Relaxed point defects in Cu2InAlSeS3 (P1)

Each is one defect in a periodic cell, named by the atoms that it adds and removes. Nearby atoms may have rearranged, and its site needn't be the most stable one. Unless it was free, the lattice is the bulk crystal's, which may come from another functional.

One Al vacancy (Al7Cu16In8S24Se8), relaxed in r2SCAN:
63
Lattice="-0.0439 10.9614 -0.0026 -10.9279 -5.4865 0.0026 -16.4247 -5.44 10.9445" pbc="T T T"
Cu -10.93 0.015 0.011
Cu -10.967 5.471 0.042
S -9.682 -3.935 1.24
S -12.36 -1.38 1.193
S -6.872 -1.385 1.229
S -9.71 1.549 1.233
S -4.233 1.517 1.226
S -6.91 4.123 1.235
S -4.266 7.016 1.218
S -12.37 4.08 1.26
Cu -5.645 2.741 2.546
Cu -11.161 -2.747 2.585
Cu -5.663 8.223 2.587
In -13.629 -5.295 2.746
In -13.744 0.101 2.66
In -8.256 0.111 2.673
Cu -11.026 2.777 2.653
In -8.392 5.507 2.754
S -12.221 -3.937 4.137
Se -15.247 -1.395 4.115
Se -9.752 -1.386 4.119
S -12.322 1.504 4.129
S -6.834 1.54 4.126
Se -15.245 4.102 4.1
S -6.87 6.991 4.103
Se -9.908 4.145 4.225
Al -16.492 -5.339 5.42
Cu -13.625 -2.744 5.395
Al -16.578 0.122 5.426
Cu -8.308 2.825 5.379
Al -11.068 0.128 5.452
Cu -19.166 2.755 5.536
Cu -13.681 2.757 5.544
S -17.887 -6.623 6.7
S -20.574 -4.1 6.711
S -15.059 -4.093 6.69
S -17.944 -1.196 6.701
S -12.434 -1.196 6.712
S -20.479 1.349 6.667
S -15.121 1.334 6.697
S -12.546 4.307 6.667
In -21.827 -8.192 8.03
In -22.04 -2.536 8.041
Cu -13.878 5.448 8.047
Cu -19.322 -5.454 8.073
In -16.472 -2.615 8.121
Cu -13.833 0.014 8.074
Cu -19.329 0.081 8.079
In -16.489 2.875 8.104
S -20.518 -6.702 9.596
Se -23.427 -4.101 9.599
Se -17.965 -4.108 9.595
S -20.533 -1.214 9.576
S -15.044 -1.21 9.606
Se -23.46 1.383 9.556
Se -17.971 1.391 9.611
S -15.09 4.278 9.612
Al -24.714 -8.094 10.909
Cu -21.886 -5.447 10.942
Al -24.733 -2.586 10.909
Al -19.313 -2.601 10.893
Cu -21.927 0.037 10.92
Al -19.311 2.919 10.922

Cd in place of one In atom (Al6CdCu12In5S18Se6, charge -1), relaxed in r2SCAN:
48
Lattice="8.2124 -2.7113 5.4704 8.2123 2.72 -5.4722 2.6936 8.2472 5.4684" pbc="T T T"
Cd 10.917 2.844 -2.842
Se 9.409 1.342 -1.34
Se 3.928 1.352 -1.35
S 6.861 4.225 -1.336
S 12.329 4.258 -1.306
Se 9.384 6.826 -1.344
Al 8.111 2.815 -0.053
Al 13.56 2.897 -0.052
Cu 10.947 0.019 0.008
Cu 5.467 5.478 0.004
Cu 10.947 5.499 0.023
S 6.698 1.55 1.222
S 1.211 1.572 1.193
S 12.204 1.559 1.218
S 4.047 4.078 1.206
S 9.52 4.097 1.211
S 15.01 4.106 1.235
S 6.699 7.029 1.227
S 12.17 7.063 1.226
S 9.508 9.58 1.217
In 8.142 0.115 2.645
Cu 5.277 2.714 2.589
Cu 16.258 2.745 2.59
Cu 10.788 2.759 2.569
In 13.617 5.622 2.633
Cu 10.773 8.255 2.601
In 13.644 0.127 2.652
In 8.142 5.581 2.658
Se 6.645 -1.367 4.113
S 9.587 1.527 4.096
Se 6.631 4.094 4.095
Se 12.132 4.119 4.11
S 4.092 6.981 4.13
S 9.576 6.984 4.111
S 15.038 7.003 4.135
Al 10.789 0.131 5.436
Al 5.371 5.627 5.444
Al 10.809 5.616 5.432
Al 16.287 5.629 5.434
Cu 8.226 -2.699 5.462
Cu 8.196 2.769 5.458
Cu 8.185 8.237 5.461
S 9.443 4.297 6.693
S 6.797 6.831 6.659
S 12.238 6.847 6.702
Cu 8.016 5.497 8.045
In 10.893 2.863 8.123
Cu 13.498 5.506 8.071

Cd in place of one In atom (Al6CdCu12In5S18Se6, atomic moments summing to 0.9 μB), loosely relaxed in r2SCAN:
48
Lattice="8.2124 -2.7113 5.4704 8.2123 2.72 -5.4722 2.6936 8.2472 5.4684" pbc="T T T"
Cd 10.92 2.849 -2.859
Se 3.935 1.342 -1.362
Se 9.381 6.822 -1.35
Se 9.398 1.317 -1.327
S 6.856 4.23 -1.336
S 12.342 4.274 -1.293
Al 8.104 2.821 -0.052
Cu 10.94 0.015 0.014
Al 13.563 2.88 -0.047
Cu 5.462 5.477 0.009
Cu 10.942 5.505 0.025
S 6.697 1.545 1.223
S 1.199 1.589 1.179
S 12.198 1.552 1.224
S 4.046 4.079 1.209
S 9.525 4.093 1.218
S 15.009 4.109 1.23
S 6.693 7.029 1.225
S 12.172 7.054 1.227
S 9.507 9.578 1.22
In 8.154 0.119 2.642
Cu 5.285 2.729 2.607
Cu 10.792 2.757 2.582
Cu 16.257 2.755 2.594
In 8.143 5.588 2.644
In 13.62 5.612 2.641
Cu 10.775 8.25 2.614
In 13.64 0.127 2.653
Se 6.658 -1.374 4.111
S 9.584 1.533 4.101
Se 6.644 4.084 4.097
Se 12.134 4.109 4.107
S 4.085 6.991 4.123
S 9.573 6.991 4.117
S 15.038 7.009 4.133
Al 10.799 0.133 5.416
Al 5.359 5.622 5.422
Al 10.819 5.615 5.424
Al 16.281 5.627 5.43
Cu 8.218 -2.695 5.466
Cu 8.195 2.774 5.468
Cu 8.175 8.234 5.467
S 6.805 6.806 6.648
S 9.443 4.304 6.686
S 12.238 6.851 6.703
In 10.892 2.871 8.113
Cu 8.027 5.503 8.06
Cu 13.496 5.512 8.072

Sb in place of one Se atom (Al6Cu12In6S18SbSe5, charge -1), loosely relaxed in r2SCAN:
48
Lattice="8.2124 -2.7113 5.4704 8.2123 2.72 -5.4722 2.6936 8.2472 5.4684" pbc="T T T"
In 10.881 2.82 -2.812
Se 3.95 1.368 -1.358
Se 9.402 6.793 -1.355
Sb 9.384 1.154 -1.341
S 12.363 4.239 -1.348
S 6.835 4.302 -1.311
Cu 0.027 0.029 0.004
Cu 5.519 0.049 0.001
Al 8.081 2.885 -0.019
Al 13.57 2.856 -0.047
Cu 10.943 5.427 -0.012
S 1.266 1.596 1.181
S 4.036 4.133 1.216
S 15.001 4.098 1.221
S 6.704 7.042 1.243
S 12.171 6.988 1.162
S 9.497 9.575 1.175
S 12.242 1.531 1.25
S 6.673 1.592 1.268
S 9.518 4.124 1.257
Cu 10.695 8.153 2.487
In 8.154 0.139 2.622
Cu 16.259 2.737 2.574
Cu 5.259 2.778 2.587
Cu 10.807 2.754 2.563
In 13.613 5.618 2.636
In 13.716 0.131 2.672
In 8.127 5.583 2.673
Se 6.671 -1.372 4.104
S 9.591 1.543 4.097
Se 6.624 4.093 4.125
Se 12.117 4.133 4.111
S 4.097 6.989 4.148
S 9.535 6.974 4.129
S 15.082 6.963 4.107
Al 10.836 0.175 5.406
Al 10.803 5.629 5.436
Al 16.297 5.598 5.418
Cu 8.199 2.767 5.469
Cu 13.657 2.822 5.49
Al 5.355 5.62 5.451
Cu 13.736 8.183 5.529
S 6.802 6.881 6.637
S 9.43 4.31 6.693
S 12.237 6.813 6.745
Cu 8.004 5.532 8.035
In 10.872 2.897 8.141
Cu 13.512 5.498 8.104

Sb in place of one Se atom (Al12Cu24In12S36SbSe11, atomic moments summing to 0.7 μB), relaxed in r2SCAN:
96
Lattice="8.2563 -8.2414 -5.4696 5.4748 5.4342 -10.9432 5.4311 5.533 10.9394" pbc="T T T"
S 12.342 -1.241 -12.272
Se 9.414 1.292 -12.304
Al 8.141 2.83 -10.99
Cu 11.009 -5.504 -10.908
Al 13.551 -2.638 -10.934
Cu 10.967 -0.005 -10.914
S 6.764 1.457 -9.771
S 9.582 4.068 -9.763
S 12.17 -3.952 -9.653
S 9.557 -1.413 -9.714
S 15.031 -1.408 -9.695
S 12.217 1.514 -9.701
Cu 5.246 2.53 -8.45
Cu 10.786 2.722 -8.366
Cu 10.776 -2.744 -8.32
In 8.181 0.069 -8.263
In 13.667 0.091 -8.263
In 8.155 5.541 -8.278
S 9.616 -3.99 -6.798
Se 6.68 -1.428 -6.815
Se 12.193 -1.444 -6.816
S 9.677 1.426 -6.817
S 15.099 1.492 -6.797
Sb 6.664 3.854 -6.797
Se 12.137 4.053 -6.819
Al 10.874 -5.375 -5.51
Al 5.36 0.063 -5.493
Al 10.898 0.053 -5.492
Al 16.332 0.093 -5.505
Cu 13.702 2.734 -5.452
Al 10.819 5.58 -5.527
Cu 8.241 -2.746 -5.441
Cu 8.317 2.568 -5.355
Cu 8.211 8.189 -5.447
S 9.507 -6.665 -4.254
S 12.316 -4.141 -4.25
S 6.828 -4.144 -4.244
S 3.984 -1.232 -4.232
S 9.498 -1.225 -4.234
S 14.958 -1.211 -4.237
S 6.783 1.277 -4.187
S 12.302 1.33 -4.24
S 9.443 4.256 -4.249
S 14.939 4.266 -4.24
S 12.252 6.799 -4.243
Cu 8.084 -5.497 -2.886
Cu 2.585 -0.014 -2.878
Cu 8.103 -0.034 -2.864
Cu 13.554 -0.015 -2.872
Cu 8.036 5.467 -2.892
Cu 13.518 5.457 -2.892
In 5.451 -2.652 -2.804
In 10.934 -2.666 -2.793
In 10.911 2.826 -2.817
In 16.39 2.847 -2.794
In 5.402 2.855 -2.81
In 10.887 8.317 -2.812
Se 3.927 1.344 -1.35
S 12.332 4.234 -1.35
Se 9.376 6.82 -1.36
Se 9.43 -4.154 -1.34
S 6.897 -1.253 -1.349
S 12.359 -1.242 -1.338
Se 9.423 1.334 -1.343
Se 14.883 1.347 -1.345
S 6.866 4.231 -1.347
Al 8.125 -2.634 -0.03
Al 13.589 -2.625 -0.024
Cu 0.023 0.022 0.019
Cu 5.515 0.016 -0.013
Cu 10.978 0.002 0.024
Al 8.1 2.846 -0.042
Al 13.57 2.859 -0.03
Cu 5.492 5.475 0.018
Cu 10.925 5.471 -0.011
S 12.213 -3.929 1.238
S 9.551 -1.382 1.227
S 15.019 -1.376 1.229
S 6.728 1.545 1.221
S 12.197 1.553 1.235
S 9.523 4.093 1.223
S 9.516 9.578 1.226
Cu 10.802 -2.729 2.589
Cu 5.311 2.74 2.566
Cu 10.776 2.745 2.586
In 8.163 0.111 2.663
In 13.644 0.122 2.672
In 8.108 5.557 2.661
Se 12.136 -1.375 4.125
S 4.135 1.546 4.122
S 9.588 1.523 4.13
Se 6.625 4.082 4.135
S 9.524 6.966 4.144
Al 10.832 0.144 5.438
Cu 8.193 2.755 5.49
S 6.827 4.297 9.601

Zn in place of one Al atom (Al5Cu12In6S18Se6Zn, charge -1), relaxed in r2SCAN:
48
Lattice="8.2124 -2.7113 5.4704 8.2123 2.72 -5.4722 2.6936 8.2472 5.4684" pbc="T T T"
Cu 8.231 2.712 -5.445
In 10.872 2.793 -2.791
Se 3.933 1.341 -1.354
Se 9.41 1.296 -1.369
S 6.826 4.288 -1.384
Se 9.383 6.815 -1.359
S 12.308 4.225 -1.341
Cu 5.482 0.004 0.031
Zn 8.082 2.863 -0.039
Al 13.55 2.853 -0.039
Cu 5.467 5.488 -0.005
Cu 10.941 5.478 0.026
S 1.252 1.55 1.234
S 12.185 1.542 1.223
S 4.05 4.1 1.227
S 14.986 4.123 1.194
S 6.704 7.024 1.236
S 12.179 7.031 1.208
S 9.494 9.571 1.23
S 6.669 1.52 1.258
S 9.573 4.116 1.252
In 8.127 0.146 2.643
Cu 5.283 2.72 2.59
Cu 10.792 2.755 2.598
Cu 16.228 2.766 2.556
In 8.187 5.57 2.631
Cu 10.774 8.219 2.581
In 13.659 0.15 2.674
In 13.609 5.602 2.652
Se 6.669 -1.383 4.139
S 9.597 1.513 4.132
Se 6.639 4.109 4.1
Se 12.117 4.128 4.138
S 4.095 6.995 4.13
S 9.554 7.012 4.131
S 15.054 6.985 4.128
Al 10.839 0.134 5.436
Al 5.347 5.615 5.429
Al 16.291 5.61 5.441
Al 10.808 5.653 5.435
Cu 13.648 8.251 5.448
Cu 8.208 2.787 5.457
S 9.438 4.326 6.694
S 6.763 6.855 6.692
S 12.234 6.873 6.712
In 10.877 2.882 8.126
Cu 8.022 5.514 8.064
Cu 13.498 5.516 8.057

Zn in place of one Al atom (Al5Cu12In6S18Se6Zn, charge +1, atomic moments summing to 1.7 μB), relaxed in r2SCAN:
48
Lattice="8.2124 -2.7113 5.4704 8.2123 2.72 -5.4722 2.6936 8.2472 5.4684" pbc="T T T"
Cu 8.215 2.718 -5.45
In 10.878 2.796 -2.814
Se 3.938 1.337 -1.358
Se 9.421 1.293 -1.365
S 6.823 4.294 -1.383
Se 9.39 6.808 -1.36
S 12.304 4.23 -1.347
Al 13.56 2.847 -0.054
Cu 5.468 0.019 0.037
Cu 10.941 0.015 -0.004
Zn 8.079 2.862 -0.044
Cu 10.925 5.49 0.02
S 1.242 1.545 1.229
S 12.179 1.544 1.218
S 4.055 4.099 1.223
S 14.997 4.11 1.201
S 6.692 7.019 1.233
S 12.174 7.027 1.216
S 9.514 9.566 1.235
S 6.657 1.525 1.257
S 9.588 4.113 1.253
In 8.128 0.135 2.637
Cu 5.29 2.737 2.605
Cu 10.805 2.772 2.612
Cu 16.237 2.774 2.579
In 8.179 5.574 2.627
Cu 10.784 8.221 2.613
In 13.661 0.143 2.662
In 13.626 5.603 2.65
Se 6.674 -1.394 4.128
S 9.59 1.518 4.119
Se 6.65 4.099 4.1
Se 12.12 4.12 4.133
S 4.09 7.003 4.127
S 9.552 7.017 4.139
S 15.053 6.993 4.137
Al 10.831 0.134 5.426
Al 5.344 5.613 5.415
Al 10.797 5.637 5.442
Al 16.293 5.608 5.44
Cu 8.193 2.778 5.459
Cu 13.669 2.781 5.459
S 9.418 4.314 6.695
S 6.773 6.845 6.688
S 12.244 6.865 6.706
In 10.881 2.892 8.115
Cu 8.017 5.517 8.08
Cu 13.508 5.525 8.072

Zn in place of one Al atom (Al5Cu12In6S18Se6Zn, atomic moments summing to 0.9 μB), relaxed in r2SCAN:
48
Lattice="8.2124 -2.7113 5.4704 8.2123 2.72 -5.4722 2.6936 8.2472 5.4684" pbc="T T T"
Cu 8.223 2.713 -5.443
In 10.874 2.799 -2.808
Se 3.941 1.338 -1.357
Se 9.419 1.288 -1.369
S 6.823 4.29 -1.385
Se 9.387 6.814 -1.362
S 12.301 4.229 -1.337
Zn 8.071 2.854 -0.052
Cu 5.48 0.005 0.033
Cu 10.953 0.01 -0.011
Al 13.555 2.848 -0.049
Cu 5.466 5.49 -0.005
Cu 10.929 5.485 0.03
S 12.181 1.547 1.223
S 1.245 1.552 1.23
S 4.057 4.096 1.225
S 9.577 4.106 1.25
S 14.991 4.117 1.194
S 6.698 7.024 1.236
S 12.176 7.034 1.208
S 9.498 9.565 1.228
S 6.66 1.52 1.263
In 8.129 0.14 2.644
Cu 5.286 2.725 2.609
Cu 10.798 2.769 2.615
Cu 16.233 2.773 2.57
In 8.18 5.57 2.626
In 13.619 5.601 2.646
Cu 10.777 8.224 2.596
In 13.659 0.147 2.666
Se 6.674 -1.387 4.134
S 9.596 1.514 4.13
Se 6.645 4.107 4.102
Se 12.122 4.125 4.137
S 4.089 7.002 4.129
S 9.553 7.014 4.132
S 15.049 6.99 4.128
Al 10.84 0.132 5.43
Al 5.346 5.62 5.417
Al 10.803 5.646 5.438
Al 16.285 5.609 5.433
Cu 8.204 2.783 5.459
S 9.429 4.323 6.694
S 6.767 6.85 6.693
S 12.24 6.869 6.71
In 10.882 2.888 8.115
Cu 8.022 5.517 8.075
Cu 13.504 5.522 8.068

Li in place of one In atom (Al6Cu12In5LiS18Se6, charge -2), relaxed in r2SCAN:
48
Lattice="8.2124 -2.7113 5.4704 8.2123 2.72 -5.4722 2.6936 8.2472 5.4684" pbc="T T T"
Li 10.951 2.879 -2.857
Se 3.934 1.352 -1.357
Se 9.486 1.438 -1.428
S 12.277 4.176 -1.374
S 6.866 4.226 -1.333
Se 9.376 6.823 -1.345
Al 8.151 2.785 -0.092
Al 13.53 2.909 -0.092
Cu 0.057 0.035 0.035
Cu 10.905 0.061 -0.041
Cu 5.469 5.474 0.007
Cu 10.981 5.461 -0.012
S 6.714 1.551 1.206
S 12.206 1.555 1.217
S 4.042 4.081 1.204
S 9.519 4.1 1.214
S 14.996 4.086 1.232
S 6.707 7.027 1.233
S 12.162 7.051 1.217
S 9.504 9.581 1.223
S 1.301 1.511 1.266
Cu 5.249 2.672 2.591
Cu 10.78 2.747 2.569
Cu 16.282 2.704 2.554
In 13.619 5.626 2.623
Cu 10.818 8.29 2.632
In 8.125 0.117 2.653
In 13.645 0.135 2.653
In 8.143 5.565 2.673
Se 6.661 -1.383 4.129
S 9.589 1.512 4.114
Se 6.604 4.097 4.106
Se 12.125 4.122 4.113
S 4.09 6.984 4.128
S 9.575 6.998 4.115
S 15.034 7.002 4.139
Al 10.802 5.625 5.434
Al 16.291 5.631 5.434
Al 10.771 0.091 5.47
Cu 8.182 2.769 5.461
Al 5.384 5.662 5.485
Cu 8.152 8.203 5.506
S 9.437 4.306 6.699
S 6.716 6.896 6.731
S 12.232 6.865 6.692
Cu 7.982 5.536 8.029
In 10.895 2.859 8.128
Cu 13.49 5.516 8.065

Li in place of one In atom (Al6Cu12In5LiS18Se6), relaxed in r2SCAN:
48
Lattice="8.2124 -2.7113 5.4704 8.2123 2.72 -5.4722 2.6936 8.2472 5.4684" pbc="T T T"
Cu 8.256 2.752 -5.421
Li 10.982 2.857 -2.903
Se 9.502 1.415 -1.414
Se 3.942 1.329 -1.341
S 6.876 4.223 -1.323
S 12.272 4.183 -1.338
Se 9.386 6.811 -1.34
Al 8.144 2.785 -0.075
Al 13.539 2.884 -0.063
Cu 10.89 0.067 -0.013
Cu 5.468 5.457 0.023
Cu 10.973 5.468 0.006
S 6.709 1.53 1.222
S 12.203 1.537 1.241
S 4.057 4.058 1.223
S 9.536 4.084 1.23
S 15.02 4.079 1.244
S 6.697 7.02 1.238
S 12.163 7.037 1.229
S 9.525 9.564 1.239
S 1.29 1.501 1.274
Cu 5.256 2.671 2.647
Cu 10.795 2.747 2.604
Cu 16.31 2.713 2.581
In 13.632 5.608 2.639
In 8.151 0.114 2.664
In 13.654 0.12 2.672
In 8.146 5.569 2.659
Cu 10.826 8.271 2.672
Se 6.68 -1.392 4.144
S 9.594 1.516 4.129
Se 6.631 4.065 4.104
Se 12.142 4.106 4.124
S 4.096 6.984 4.136
S 9.574 7.005 4.131
S 15.039 7.012 4.145
Al 10.824 5.619 5.437
Al 16.287 5.624 5.44
Al 10.776 0.082 5.468
Cu 8.185 2.772 5.488
Al 5.381 5.635 5.464
Cu 8.137 8.192 5.524
S 9.442 4.309 6.703
S 6.738 6.85 6.726
S 12.253 6.864 6.706
In 10.901 2.858 8.122
Cu 13.494 5.52 8.088
Cu 8.007 5.551 8.078

Li in place of one In atom (Al6Cu12In5LiS18Se6, charge +2), loosely relaxed in r2SCAN:
48
Lattice="8.2124 -2.7113 5.4704 8.2123 2.72 -5.4722 2.6936 8.2472 5.4684" pbc="T T T"
Li 10.875 2.407 -3.004
In 5.398 2.754 -2.628
Se 9.432 1.329 -1.363
S 6.895 4.229 -1.323
Se 9.247 6.984 -1.344
Se 3.881 1.273 -1.215
Cu 10.798 5.515 -0.207
Cu 10.892 0.06 0.003
Al 8.148 2.794 -0.049
Al 14.003 2.47 0.42
S 4.179 4.304 1.128
S 12.119 6.94 1.104
S 6.684 1.528 1.219
S 9.573 4.082 1.197
S 15.087 4.201 1.221
S 12.228 1.51 1.323
S 6.702 7.064 1.3
S 9.465 9.55 1.344
S 1.728 1.814 1.824
Cu 5.148 2.751 2.487
Cu 10.781 2.773 2.625
Cu 16.222 2.821 2.603
In 13.581 5.672 2.649
Cu 10.849 8.183 2.638
In 8.2 0.191 2.659
In 8.154 5.529 2.655
S 3.3 1.817 3.334
Se 6.598 3.953 4.025
Se 6.707 -1.396 4.087
Se 12.144 4.143 4.104
S 4.119 6.963 4.129
S 9.565 6.988 4.123
S 14.993 7.086 4.14
S 9.647 1.497 4.178
Cu 18.819 7.856 5.212
Cu 8.273 2.861 5.408
Cu 13.784 2.924 5.407
Al 5.38 5.522 5.394
Al 10.851 5.657 5.438
Al 10.952 0.224 5.538
Al 16.205 5.721 5.504
Cu 8.171 8.159 5.535
S 6.779 6.726 6.622
S 9.463 4.342 6.679
S 12.264 6.9 6.736
Cu 7.984 5.451 8.018
In 10.879 2.891 8.114
Cu 13.461 5.545 8.087

Li in place of one In atom (Al6Cu12In5LiS18Se6, charge +1, atomic moments summing to 0.9 μB), loosely relaxed in r2SCAN:
48
Lattice="8.2124 -2.7113 5.4704 8.2123 2.72 -5.4722 2.6936 8.2472 5.4684" pbc="T T T"
Li 10.884 2.411 -2.984
In 5.399 2.762 -2.636
Se 9.429 1.333 -1.374
S 6.895 4.233 -1.33
Se 9.25 6.984 -1.336
Se 3.883 1.289 -1.216
Cu 10.815 5.51 -0.222
Al 8.146 2.784 -0.065
Cu 10.893 0.069 0.011
Al 14.019 2.481 0.426
S 4.17 4.321 1.131
S 12.113 6.938 1.103
S 6.693 1.533 1.221
S 9.569 4.074 1.184
S 15.093 4.21 1.232
S 12.233 1.524 1.312
S 6.699 7.063 1.308
S 9.458 9.548 1.342
S 1.733 1.81 1.809
Cu 5.143 2.756 2.479
In 8.207 0.186 2.647
Cu 10.777 2.771 2.621
Cu 16.238 2.812 2.591
In 8.149 5.514 2.649
Cu 10.85 8.174 2.631
In 13.576 5.685 2.655
S 3.318 1.785 3.338
Se 6.589 3.965 4.029
Se 6.694 -1.383 4.082
Se 12.146 4.149 4.101
S 4.11 6.965 4.142
S 9.564 6.972 4.113
S 9.644 1.493 4.18
S 14.992 7.076 4.159
Cu 18.803 7.868 5.212
Cu 8.275 2.865 5.404
Cu 13.803 2.923 5.402
Al 5.377 5.532 5.406
Al 10.84 5.649 5.439
Al 10.957 0.231 5.549
Al 16.2 5.709 5.507
Cu 8.183 8.157 5.529
S 6.772 6.732 6.627
S 9.46 4.341 6.691
S 12.259 6.884 6.729
Cu 7.968 5.442 8.026
In 10.878 2.887 8.123
Cu 13.463 5.544 8.102

Li in place of one In atom (Al12Cu24In11LiS36Se12, charge -1, atomic moments summing to 0.9 μB), relaxed in r2SCAN:
96
Lattice="8.2563 -8.2414 -5.4696 5.4748 5.4342 -10.9432 5.4311 5.533 10.9394" pbc="T T T"
S 12.389 -1.29 -12.275
Se 9.41 1.29 -12.289
Al 13.677 -2.729 -11.036
Cu 10.991 -0.038 -10.943
Al 8.155 2.852 -10.937
S 12.242 -3.961 -9.721
S 9.563 -1.417 -9.715
S 15.045 -1.435 -9.724
S 6.734 1.522 -9.716
S 12.203 1.501 -9.699
S 9.5 4.083 -9.685
Cu 10.827 -2.776 -8.366
Cu 10.749 2.732 -8.389
In 8.178 0.102 -8.283
In 13.668 0.055 -8.294
Cu 5.394 2.775 -8.292
Li 8.214 5.61 -8.338
Se 6.764 4.154 -6.901
S 9.642 -3.999 -6.825
Se 6.688 -1.418 -6.821
Se 12.162 -1.423 -6.818
S 9.61 1.487 -6.797
S 15.083 1.47 -6.812
Se 12.119 4.054 -6.811
Al 10.811 -5.428 -5.466
Cu 8.25 -2.768 -5.462
Al 5.374 0.1 -5.511
Al 10.849 0.092 -5.504
Al 16.335 0.096 -5.501
Cu 2.763 2.723 -5.456
Cu 13.689 2.731 -5.467
Cu 8.155 2.774 -5.508
Al 10.784 5.621 -5.547
Cu 8.235 8.174 -5.474
S 12.296 -4.163 -4.254
S 6.807 1.339 -4.251
S 9.453 4.265 -4.253
S 9.537 -6.725 -4.207
S 6.825 -4.144 -4.244
S 3.993 -1.209 -4.249
S 9.476 -1.219 -4.234
S 14.952 -1.218 -4.245
S 12.28 1.331 -4.241
S 14.936 4.263 -4.245
S 12.265 6.797 -4.246
Cu 8.113 -5.535 -2.918
Cu 2.589 -0.014 -2.872
Cu 8.056 -0.013 -2.886
Cu 13.54 -0.017 -2.883
Cu 8.042 5.463 -2.896
Cu 13.522 5.46 -2.884
In 10.927 -2.676 -2.804
In 5.432 -2.649 -2.806
In 5.404 2.835 -2.815
In 16.405 2.843 -2.811
In 10.894 2.851 -2.823
In 10.897 8.31 -2.818
Se 9.4 1.35 -1.351
Se 14.883 1.348 -1.355
S 6.851 4.238 -1.35
Se 9.381 6.824 -1.358
Se 9.413 -4.158 -1.338
S 6.867 -1.234 -1.34
S 12.347 -1.246 -1.342
Se 3.922 1.346 -1.343
S 12.323 4.24 -1.339
Al 8.103 -2.63 -0.033
Al 13.592 -2.63 -0.034
Cu 5.443 -0.04 0.047
Cu 10.955 0.005 0.009
Al 8.078 2.856 -0.03
Al 13.571 2.862 -0.037
Cu 5.455 5.47 0.018
Cu 10.944 5.503 0.019
Cu 0.059 0.032 0.05
S 12.214 -3.924 1.235
S 9.535 -1.382 1.223
S 15.023 -1.374 1.218
S 6.695 1.546 1.226
S 12.193 1.551 1.222
S 9.518 4.102 1.22
S 9.518 9.578 1.22
Cu 10.796 -2.727 2.591
Cu 5.24 2.681 2.613
Cu 10.78 2.754 2.582
In 8.136 0.111 2.668
In 13.64 0.119 2.671
In 8.139 5.597 2.674
Se 12.132 -1.38 4.128
S 4.061 1.467 4.114
S 9.58 1.527 4.12
Se 6.627 4.096 4.101
S 9.579 7.019 4.113
Al 10.824 0.147 5.432
Cu 8.185 2.773 5.482
S 6.831 4.288 9.599

Bi in place of one S atom (Al6BiCu12In6S17Se6, charge -1), relaxed in r2SCAN:
48
Lattice="8.2124 -2.7113 5.4704 8.2123 2.72 -5.4722 2.6936 8.2472 5.4684" pbc="T T T"
In 10.935 2.854 -2.831
Se 3.97 1.343 -1.395
Se 9.463 1.31 -1.275
S 12.388 4.234 -1.304
Se 9.39 6.83 -1.292
S 6.799 4.206 -1.23
Cu 5.475 -0.001 0.01
Al 8.124 2.823 -0.023
Al 13.618 2.883 -0.018
Cu 10.993 5.483 -0.002
Cu 11.002 0 0.07
Bi 0.918 1.539 1.176
S 6.735 1.525 1.234
S 12.26 1.566 1.238
S 4.14 4.099 1.172
S 9.537 4.132 1.195
S 12.136 7.098 1.206
S 9.478 9.496 1.241
S 14.983 4.203 1.252
S 6.694 7.028 1.257
Cu 10.848 2.827 2.516
Cu 5.311 2.72 2.576
In 13.585 5.703 2.635
In 8.191 0.115 2.68
In 13.708 0.113 2.651
In 8.156 5.589 2.663
Cu 10.789 8.261 2.66
Cu 16.013 2.962 2.846
Se 6.589 -1.372 4.035
S 9.64 1.616 4.015
S 4.076 6.913 4.019
Se 6.64 4.103 4.102
Se 12.149 4.154 4.105
S 9.578 6.988 4.142
S 15.049 7.004 4.158
Cu 18.921 7.967 5.226
Al 10.896 0.219 5.34
Cu 8.222 2.768 5.424
Al 5.334 5.64 5.408
Cu 13.681 2.856 5.492
Al 10.821 5.618 5.451
Al 16.267 5.604 5.456
S 9.461 4.274 6.683
S 6.796 6.799 6.67
S 12.25 6.848 6.714
Cu 7.991 5.417 8.012
In 10.875 2.758 8.061
Cu 13.503 5.52 8.076

Bi in place of one S atom (Al6BiCu12In6S17Se6, charge +1), loosely relaxed in r2SCAN:
48
Lattice="8.2124 -2.7113 5.4704 8.2123 2.72 -5.4722 2.6936 8.2472 5.4684" pbc="T T T"
In 10.932 2.774 -2.844
S 12.367 4.216 -1.372
Se 9.431 6.777 -1.38
Se 3.951 1.325 -1.338
Se 9.472 1.274 -1.285
S 6.797 4.136 -1.267
Al 8.161 2.798 -0.016
Al 13.563 2.894 -0.021
Cu 11.034 5.478 -0.016
Cu 11.021 -0.016 0.057
S 6.746 1.532 1.233
Bi 0.797 1.62 1.196
S 12.241 1.556 1.234
S 4.138 4.111 1.219
S 9.559 4.137 1.172
S 14.939 4.235 1.217
S 12.153 7.077 1.195
S 6.693 6.994 1.251
S 9.464 9.448 1.254
Cu 10.851 2.837 2.507
In 13.637 0.066 2.628
In 8.252 0.16 2.623
Cu 5.35 2.733 2.59
In 8.187 5.577 2.663
In 13.566 5.726 2.684
Cu 10.811 8.234 2.652
Cu 15.82 3.063 2.923
S 9.642 1.653 4.023
Se 6.69 -1.321 4.089
Se 6.663 4.098 4.105
Se 12.155 4.141 4.109
S 4.129 6.997 4.141
S 9.589 6.99 4.143
S 15.092 7 4.158
Cu 18.795 7.918 5.189
Al 10.922 0.292 5.313
Al 16.26 5.54 5.426
Al 5.397 5.607 5.449
Al 10.837 5.63 5.445
Cu 8.245 2.794 5.451
Cu 13.699 2.808 5.453
Cu 8.202 8.236 5.492
S 9.473 4.302 6.7
S 6.852 6.795 6.71
S 12.281 6.844 6.709
In 10.933 2.869 8.08
Cu 8.085 5.468 8.086
Cu 13.523 5.517 8.074
